Relaxed structures: Si0.09375Ge0.8125Sn0.09375/GaAs on GaAs(110)

Each layer is strained to the substrate's lattice, and an alloy is one quasirandom cell.

Bulk Si0.09375Ge0.8125Sn0.09375, strained in its (110) plane (26 Ge, 3 Si and 3 Sn atoms), relaxed in r2SCAN+rVV10:
32
Lattice="7.9917 0 0 0 11.302 0 0 0 8.1221" pbc="T T T"
Ge 4.016 0.058 1.003
Ge 7.977 0.075 1.03
Ge 6.026 4.148 1.027
Ge 1.959 4.168 1.011
Ge 4.009 5.475 1.038
Ge 7.967 5.641 1.027
Ge 6.024 9.935 1.009
Ge 1.978 10.016 1.1
Ge 6.017 2.802 3.05
Ge 4.016 1.428 3.05
Ge 7.969 1.394 3.08
Ge 1.972 2.791 3.053
Sn 4 7.07 3.054
Ge 7.982 7.083 3.05
Ge 1.913 8.579 3.052
Ge 6.076 8.599 3.078
Ge 1.952 10.037 4.995
Ge 4.04 0.036 5.089
Si 7.955 0.047 5.063
Ge 1.963 4.173 5.079
Ge 6.022 4.156 5.064
Ge 4.004 5.469 5.054
Ge 7.972 5.635 5.064
Si 6.049 9.96 5.078
Si 4.001 1.405 7.102
Ge 7.987 1.376 7.075
Ge 2.001 2.77 7.098
Ge 5.989 2.777 7.102
Sn 4.089 6.98 7.1
Ge 7.906 6.994 7.102
Sn 1.918 8.567 7.104
Ge 6.084 8.584 7.071

A superlattice of the two layers (32 As, 32 Ga, 52 Ge, 6 Si and 6 Sn atoms), relaxed in r2SCAN:
128
Lattice="7.9917 0 0 0 11.302 0 0 0 32.2276" pbc="T T T"
Ge 3.994 5.625 0.937
Ge 0 0.037 1.025
Ge 1.974 4.247 1.007
Ge 6.014 4.26 0.974
Ge 1.981 9.927 0.962
Ge 6.007 9.927 1.015
Ge 3.992 0.02 1.08
Ge 7.99 5.701 1.08
Ge 4.007 1.505 3.045
Ge 7.975 1.473 3.021
Ge 1.979 2.885 3.049
Ge 6.008 2.897 2.997
Sn 4.001 7.174 3.006
Ge 1.906 8.669 3.037
Ge 7.983 7.173 3.072
Ge 6.083 8.691 3.123
Si 7.952 0.156 5.038
Ge 6.024 4.211 5.046
Ge 4.009 5.535 4.988
Ge 1.947 10.14 4.972
Ge 4.042 0.13 5.089
Ge 1.963 4.246 5.082
Ge 7.969 5.701 5.058
Si 6.054 10.06 5.097
Sn 4.09 7.059 7.042
Si 3.999 1.491 7.098
Ge 7.989 1.468 7.06
Ge 2.006 2.859 7.106
Ge 5.986 2.861 7.101
Ge 7.904 7.077 7.084
Sn 1.918 8.652 7.076
Ge 6.084 8.67 7.07
Ge 4.015 0.139 9.108
Ge 7.978 0.155 9.13
Ge 6.023 4.243 9.142
Ge 1.963 4.265 9.131
Ge 4.01 5.58 9.133
Ge 7.968 5.731 9.129
Ge 6.022 10.016 9.129
Ge 1.98 10.091 9.209
Ge 4.015 1.516 11.143
Ge 7.984 7.166 11.148
Ge 7.971 1.486 11.173
Ge 1.975 2.884 11.168
Ge 6.015 2.894 11.167
Sn 4 7.154 11.174
Ge 1.912 8.665 11.175
Ge 6.079 8.681 11.195
Ge 1.945 10.135 13.119
Ge 4.041 0.125 13.169
Si 7.954 0.156 13.162
Ge 1.96 4.269 13.195
Ge 6.024 4.253 13.186
Ge 4.002 5.569 13.196
Ge 7.974 5.736 13.163
Si 6.055 10.061 13.176
Ge 6.079 8.621 15.12
Si 4 1.441 15.196
Ge 7.988 1.394 15.222
Ge 2.004 2.801 15.17
Ge 5.988 2.806 15.186
Ge 7.895 7.033 15.229
Sn 1.92 8.597 15.191
Sn 4.097 7.018 15.3
Ga 4.015 0.04 17.166
Ga 7.981 0.018 17.245
As 1.979 4.151 17.241
Ga 7.963 5.592 17.195
As 6.003 9.875 17.236
As 6.008 4.108 17.285
Ga 4.015 5.515 17.355
As 2.003 9.957 17.391
As 0.002 6.971 19.229
Ga 5.993 8.383 19.214
As 4.003 1.333 19.255
As 7.988 1.331 19.299
Ga 1.993 2.729 19.25
Ga 6.001 2.72 19.293
As 3.995 6.968 19.306
Ga 2 8.388 19.273
As 1.999 4.163 21.24
Ga 0.002 5.579 21.247
As 5.993 9.795 21.227
Ga 3.995 11.21 21.244
As 5.994 4.173 21.257
Ga 3.995 5.576 21.299
As 2 9.794 21.272
Ga 0.002 11.201 21.27
As 3.997 1.326 23.244
Ga 1.997 2.738 23.235
Ga 5.996 2.741 23.242
Ga 5.994 8.392 23.24
As 7.991 1.325 23.256
As 0.001 6.98 23.255
As 3.996 6.984 23.282
Ga 1.998 8.39 23.265
As 1.997 4.149 25.236
As 5.995 4.149 25.24
As 1.997 9.813 25.247
As 5.995 9.808 25.239
Ga -0.001 5.564 25.253
Ga 3.997 5.558 25.256
Ga 3.997 11.222 25.252
Ga 7.991 11.221 25.255
Ga 1.996 2.739 27.235
Ga 5.995 2.739 27.233
As 3.996 6.984 27.233
Ga 1.999 8.394 27.232
Ga 5.993 8.395 27.237
As 3.997 1.33 27.256
As 7.991 1.328 27.253
As 0 6.983 27.252
As 1.999 4.15 29.23
As 5.992 4.152 29.223
Ga 0 5.558 29.248
Ga 3.996 5.559 29.208
As 2.001 9.801 29.225
As 5.99 9.796 29.246
Ga 7.99 11.2 29.239
Ga 3.996 11.216 29.258
As 3.995 1.373 31.249
As 7.99 1.37 31.202
As 0.001 7.019 31.235
As 3.993 7.014 31.168
Ga 1.986 2.799 31.274
Ga 6.003 2.796 31.26
Ga 1.999 8.448 31.26
Ga 5.991 8.445 31.298
